Relaxed structures: I41/amd Mg2NF(001) on I-43m Li3NbO4(100)

4 cells of Mg2NF(001) on 1 of Li3NbO4(100), with [010] along [001]; the film is strained by +0.6% and +0.6% in the plane and −0.4% along its normal. The learned potential PET-MAD placed the film on the substrate, for up to three pairs of terminations. DFT then relaxed up to 6 Å on each side of the interface, with the rest of the substrate held and the rest of the film rigid, and the same atoms of each slab alone.

The interface (32 F, 60 Li, 64 Mg, 32 N, 20 Nb and 80 O atoms), relaxed in r2SCAN+rVV10:
288
Lattice="8.3594 0 0 0 8.3594 0 0 0 51.84" pbc="T T F"
O 3.274 3.271 6.549
O 5.087 5.08 6.537
Li 3.192 0.909 6.635
O 5.178 1.194 6.602
Li 0.918 3.193 6.639
O 7.164 3.179 6.604
O 1.199 5.178 6.605
Li 7.44 5.166 6.634
O 3.184 7.162 6.6
Li 5.168 7.451 6.634
Li 7.304 1.058 6.658
Li 1.058 7.301 6.663
O 1.038 1.033 6.787
O 7.321 7.318 6.786
Nb 5.292 3.066 6.877
Nb 3.071 5.291 6.878
Nb 1.186 1.184 8.63
Nb 7.175 7.173 8.629
O 5.226 3.132 8.726
O 3.135 5.228 8.726
O 3.052 1.031 8.79
Li 5.063 0.999 8.809
O 1.033 3.051 8.788
Li 7.359 3.295 8.808
Li 1 5.065 8.806
O 7.325 5.308 8.789
O 5.309 7.326 8.789
Li 3.296 7.358 8.81
O 7.407 0.953 8.856
O 0.954 7.404 8.856
Li 3.157 3.155 8.976
Li 5.204 5.2 8.981
Li 5.197 3.16 10.741
Li 3.16 5.199 10.741
O 0.947 0.946 10.776
Li 3.287 1 10.828
Li 1.003 3.285 10.826
Li 7.357 5.072 10.829
Li 5.074 7.355 10.827
O 7.413 7.413 10.778
O 5.316 1.031 10.854
O 7.328 3.043 10.853
O 1.031 5.316 10.854
O 3.044 7.327 10.854
Nb 7.181 1.179 10.997
O 3.149 3.149 10.955
O 5.21 5.21 10.955
Nb 1.179 7.181 10.997
Nb 3.001 3.001 12.819
Nb 5.358 5.358 12.819
O 7.329 1.031 12.86
O 1.031 7.329 12.86
Li 5.191 0.886 12.987
O 3.149 1.137 12.967
O 1.137 3.149 12.967
O 5.133 3.227 13.045
Li 7.473 3.169 12.987
O 3.227 5.133 13.045
Li 0.886 5.191 12.987
O 7.222 5.21 12.967
O 5.21 7.222 12.967
Li 3.169 7.473 12.987
Li 1.011 1.011 13.112
Li 7.349 7.349 13.112
Li 7.349 1.011 14.884
Li 1.011 7.349 14.884
Li 3.169 0.886 15.008
O 5.21 1.137 15.028
O 7.222 3.149 15.028
Li 0.886 3.169 15.008
O 3.227 3.227 14.951
O 5.133 5.133 14.951
O 1.137 5.21 15.028
Li 7.473 5.191 15.008
O 3.149 7.222 15.028
Li 5.191 7.473 15.008
O 1.031 1.031 15.135
O 7.329 7.329 15.135
Nb 5.358 3.001 15.176
Nb 3.001 5.358 15.176
Nb 1.179 1.179 16.999
O 5.21 3.149 17.04
O 3.149 5.21 17.04
Nb 7.181 7.181 16.999
O 3.042 1.031 17.147
O 1.031 3.042 17.147
O 7.329 5.317 17.147
O 5.317 7.329 17.147
Li 5.066 1.011 17.167
O 7.406 0.953 17.224
Li 7.349 3.293 17.167
Li 1.011 5.066 17.167
Li 3.293 7.349 17.167
O 0.953 7.406 17.224
Li 3.169 3.169 17.291
Li 5.191 5.191 17.291
O 0.953 0.953 19.13
Li 5.191 3.169 19.064
Li 3.169 5.191 19.064
O 7.406 7.406 19.13
Li 3.293 1.011 19.188
O 5.317 1.031 19.208
O 7.329 3.042 19.208
Li 1.011 3.293 19.188
Li 7.349 5.066 19.188
O 1.031 5.317 19.208
O 3.042 7.329 19.208
Li 5.066 7.349 19.188
O 3.149 3.149 19.315
O 5.21 5.21 19.315
Nb 7.181 1.179 19.356
Nb 1.179 7.181 19.356
O 7.338 1.035 21.217
Nb 3.002 2.996 21.175
Nb 5.362 5.355 21.182
O 1.037 7.335 21.218
Li 5.186 0.9 21.346
O 3.142 1.138 21.334
O 1.143 3.146 21.337
Li 7.491 3.169 21.346
Li 0.901 5.185 21.342
O 7.225 5.201 21.31
O 5.198 7.219 21.309
Li 3.172 7.489 21.34
O 5.116 3.227 21.401
O 3.214 5.129 21.418
Li 7.349 7.348 21.401
Li 1.02 1.017 21.521
Li 7.417 1.071 23.23
Li 1.061 7.42 23.242
O 3.22 3.222 23.346
O 5.126 5.125 23.289
Li 7.506 5.141 23.324
Li 5.157 7.51 23.319
Li 3.09 0.928 23.438
O 5.216 1.139 23.356
Li 0.926 3.083 23.437
O 7.231 3.152 23.388
O 1.142 5.218 23.37
O 3.157 7.227 23.399
O 7.3 7.298 23.375
Nb 5.359 2.986 23.539
Nb 2.989 5.36 23.518
O 1.029 1.024 23.576
Nb 7.232 7.241 25.194
Li 3.146 3.11 25.405
O 5.229 3.14 25.396
Li 7.387 3.309 25.398
O 3.148 5.221 25.406
Li 3.388 7.411 25.404
O 3.043 1.008 25.547
Nb 1.114 1.132 25.549
O 7.331 5.35 25.539
O 5.374 7.342 25.543
O 7.367 0.898 25.577
O 0.993 3.033 25.564
O 0.848 7.39 25.616
Li 5.22 1.04 25.72
Li 1.007 5.181 25.704
Li 5.249 5.202 25.721
Mg 3.143 5.223 27.425
N 1.05 1.049 27.644
Mg 3.223 1.042 27.577
Mg 7.236 1.076 27.598
F 3.13 3.117 27.583
F 7.323 3.127 27.637
Mg 7.311 5.189 27.577
F 3.133 7.328 27.576
F 7.316 7.319 27.668
N 5.223 1.055 27.793
N 1.069 5.217 27.783
N 5.207 5.216 27.793
Mg 5.207 3.143 27.95
Mg 1.062 3.184 27.91
Mg 1.064 7.261 27.878
Mg 5.208 7.306 27.943
Mg 1.049 1.039 29.796
Mg 5.223 1.045 29.832
Mg 1.073 5.226 29.826
Mg 5.2 5.223 29.841
F 7.339 1.045 29.931
F 3.113 1.043 29.951
F 7.326 5.222 30.108
N 1.048 3.108 30.165
N 5.224 3.127 30.204
N 1.049 7.335 30.163
N 5.223 7.321 30.199
F 3.127 5.223 30.278
Mg 3.137 3.138 30.544
Mg 7.315 3.142 30.531
Mg 3.136 7.308 30.544
Mg 7.315 7.303 30.526
Mg 1.046 3.134 32.306
Mg 5.226 3.134 32.306
Mg 1.046 7.313 32.306
Mg 5.226 7.313 32.306
F 1.046 1.045 32.667
F 5.226 1.045 32.667
N 3.136 3.132 32.67
N 7.316 3.132 32.67
F 1.046 5.225 32.667
F 5.226 5.225 32.667
N 3.136 7.312 32.67
N 7.316 7.312 32.67
Mg 3.136 1.043 33.034
Mg 7.316 1.043 33.034
Mg 3.136 5.223 33.034
Mg 7.316 5.223 33.034
Mg 3.135 3.133 34.792
Mg 7.315 3.133 34.792
Mg 3.135 7.312 34.792
Mg 7.315 7.312 34.792
N 3.136 1.043 35.156
N 7.315 1.043 35.156
F 1.045 3.13 35.159
F 5.225 3.13 35.159
N 3.136 5.223 35.156
N 7.315 5.223 35.156
F 1.045 7.31 35.159
F 5.225 7.31 35.159
Mg 1.046 1.042 35.519
Mg 5.225 1.042 35.519
Mg 1.046 5.221 35.519
Mg 5.225 5.221 35.519
Mg 3.136 1.044 37.278
Mg 7.316 1.044 37.278
Mg 3.136 5.223 37.278
Mg 7.316 5.223 37.278
N 1.046 1.043 37.641
N 5.226 1.043 37.641
F 3.136 3.135 37.638
F 7.316 3.135 37.638
N 1.046 5.222 37.641
N 5.226 5.222 37.641
F 3.136 7.314 37.638
F 7.316 7.314 37.638
Mg 1.046 3.133 38.005
Mg 5.226 3.133 38.005
Mg 1.046 7.312 38.005
Mg 5.226 7.312 38.005
Mg 1.045 1.043 39.763
Mg 5.225 1.043 39.763
Mg 1.045 5.223 39.763
Mg 5.225 5.223 39.763
F 3.135 1.04 40.13
F 7.315 1.04 40.13
N 1.046 3.133 40.127
N 5.225 3.133 40.127
F 3.135 5.22 40.13
F 7.315 5.22 40.13
N 1.046 7.313 40.127
N 5.225 7.313 40.127
Mg 3.136 3.131 40.49
Mg 7.315 3.131 40.49
Mg 3.136 7.311 40.49
Mg 7.315 7.311 40.49
Mg 1.045 3.131 42.236
Mg 5.225 3.131 42.236
Mg 1.045 7.311 42.236
Mg 5.225 7.311 42.236
F 1.045 1.042 42.569
F 5.225 1.042 42.569
N 3.135 3.132 42.611
N 7.315 3.132 42.611
F 1.045 5.222 42.569
F 5.225 5.222 42.569
N 3.135 7.312 42.611
N 7.315 7.312 42.611
Mg 3.135 1.042 42.978
Mg 7.315 1.042 42.978
Mg 3.135 5.222 42.978
Mg 7.315 5.222 42.978
Mg 3.133 3.131 44.814
Mg 7.313 3.131 44.814
Mg 3.133 7.311 44.814
Mg 7.313 7.311 44.814
N 3.134 1.042 45.075
N 7.314 1.042 45.075
N 3.134 5.221 45.075
N 7.314 5.221 45.075
F 1.042 3.129 45.288
F 5.222 3.129 45.288
F 1.042 7.308 45.288
F 5.222 7.308 45.288
Mg 1.044 1.041 45.38
Mg 5.223 1.041 45.38
Mg 1.044 5.22 45.38
Mg 5.223 5.22 45.38

The strained slab of I41/amd Mg2NF(001) alone (32 F, 64 Mg and 32 N atoms), relaxed in r2SCAN+rVV10:
128
Lattice="8.3594 0 0 0 8.3594 0 0 0 32" pbc="T T F"
Mg 3.136 1.046 7.025
Mg 7.316 1.046 7.025
Mg 3.136 5.226 7.025
Mg 7.316 5.226 7.025
F 3.136 3.136 7.137
F 7.316 3.136 7.137
F 3.136 7.316 7.137
F 7.316 7.316 7.137
N 1.046 1.046 7.308
N 5.226 1.046 7.308
N 1.046 5.226 7.308
N 5.226 5.226 7.308
Mg 1.046 3.136 7.588
Mg 5.226 3.136 7.588
Mg 1.046 7.316 7.588
Mg 5.226 7.316 7.588
Mg 1.047 1.046 9.417
Mg 5.227 1.046 9.417
Mg 1.047 5.226 9.417
Mg 5.227 5.226 9.417
F 3.137 1.046 9.782
F 7.317 1.046 9.782
N 1.047 3.136 9.775
N 5.227 3.137 9.775
F 3.137 5.226 9.782
F 7.317 5.226 9.782
N 1.047 7.316 9.775
N 5.227 7.316 9.775
Mg 3.137 3.136 10.153
Mg 7.317 3.136 10.153
Mg 3.137 7.316 10.153
Mg 7.317 7.316 10.153
Mg 1.048 3.137 11.91
Mg 5.228 3.137 11.91
Mg 1.048 7.316 11.91
Mg 5.228 7.316 11.91
F 1.048 1.048 12.271
F 5.228 1.048 12.271
N 3.138 3.136 12.273
N 7.317 3.136 12.273
F 1.048 5.228 12.271
F 5.228 5.228 12.271
N 3.138 7.315 12.273
N 7.317 7.315 12.273
Mg 3.138 1.046 12.637
Mg 7.317 1.046 12.637
Mg 3.138 5.226 12.637
Mg 7.317 5.226 12.637
Mg 3.137 3.136 14.395
Mg 7.316 3.136 14.395
Mg 3.137 7.316 14.395
Mg 7.316 7.316 14.395
N 3.137 1.046 14.759
N 7.317 1.046 14.759
F 1.047 3.134 14.762
F 5.226 3.134 14.762
N 3.137 5.226 14.759
N 7.317 5.226 14.759
F 1.047 7.313 14.762
F 5.226 7.313 14.762
Mg 1.047 1.045 15.122
Mg 5.227 1.045 15.122
Mg 1.047 5.225 15.122
Mg 5.227 5.225 15.122
Mg 3.138 1.047 16.881
Mg 7.317 1.047 16.881
Mg 3.138 5.227 16.881
Mg 7.317 5.227 16.881
N 1.048 1.046 17.244
N 5.228 1.046 17.244
F 3.138 3.138 17.242
F 7.317 3.138 17.242
N 1.048 5.226 17.244
N 5.228 5.226 17.244
F 3.138 7.318 17.242
F 7.317 7.318 17.242
Mg 1.048 3.136 17.608
Mg 5.227 3.136 17.608
Mg 1.048 7.316 17.608
Mg 5.227 7.316 17.608
Mg 1.047 1.046 19.366
Mg 5.226 1.046 19.366
Mg 1.047 5.226 19.366
Mg 5.226 5.226 19.366
F 3.137 1.044 19.733
F 7.316 1.044 19.733
N 1.047 3.136 19.73
N 5.227 3.136 19.73
F 3.137 5.223 19.733
F 7.316 5.223 19.733
N 1.047 7.316 19.73
N 5.227 7.316 19.73
Mg 3.137 3.135 20.093
Mg 7.317 3.135 20.093
Mg 3.137 7.314 20.093
Mg 7.317 7.314 20.093
Mg 1.047 3.134 21.839
Mg 5.226 3.134 21.839
Mg 1.047 7.314 21.839
Mg 5.226 7.314 21.839
F 1.047 1.045 22.172
F 5.226 1.045 22.172
N 3.137 3.135 22.214
N 7.316 3.135 22.214
F 1.047 5.225 22.172
F 5.226 5.225 22.172
N 3.137 7.315 22.214
N 7.316 7.315 22.214
Mg 3.137 1.045 22.581
Mg 7.316 1.045 22.581
Mg 3.137 5.225 22.581
Mg 7.316 5.225 22.581
Mg 3.135 3.135 24.417
Mg 7.314 3.135 24.417
Mg 3.135 7.314 24.417
Mg 7.314 7.314 24.417
N 3.136 1.045 24.678
N 7.316 1.045 24.678
N 3.136 5.224 24.678
N 7.316 5.224 24.678
F 1.044 3.132 24.891
F 5.223 3.132 24.891
F 1.044 7.312 24.891
F 5.223 7.312 24.891
Mg 1.045 1.044 24.983
Mg 5.225 1.044 24.983
Mg 1.045 5.223 24.983
Mg 5.225 5.223 24.983
